Relaxed surfaces of SiN2 (Pa-3)

Miller indices refer to the conventional cell with roughly a = 4.4 Å. A slab's termination, or an adsorbate's site, needn't be the most stable one. Unless it was free, the lattice is the bulk crystal's, which may come from another functional.

A (100) slab (20 N and 10 Si atoms), relaxed in r2SCAN+rVV10:
30
Lattice="4.435 0 0 0 4.435 0 0 0 23.4393" pbc="T T F"
N 1.743 0.516 6.842
N 0.474 2.734 6.842
Si 2.124 2.185 7.336
Si 0.094 4.402 7.336
N 3.995 1.796 7.569
N 2.658 4.013 7.569
N 1.792 1.793 9.094
N 0.425 4.01 9.094
Si 4.423 2.211 9.485
Si 2.229 4.428 9.485
N 4.009 0.427 9.929
N 2.643 2.645 9.929
N 1.796 0.423 11.29
N 0.422 2.641 11.29
Si 0 0 11.72
Si 2.217 2.217 11.72
N 4.013 1.794 12.149
N 2.639 4.012 12.149
N 1.792 1.79 13.51
N 0.425 4.008 13.51
Si 2.206 0.007 13.955
Si 0.012 2.224 13.955
N 4.01 0.425 14.346
N 2.643 2.642 14.346
N 1.777 0.422 15.87
N 0.44 2.639 15.87
Si 4.341 0.033 16.104
Si 2.311 2.25 16.104
N 3.961 1.701 16.597
N 2.692 3.919 16.597
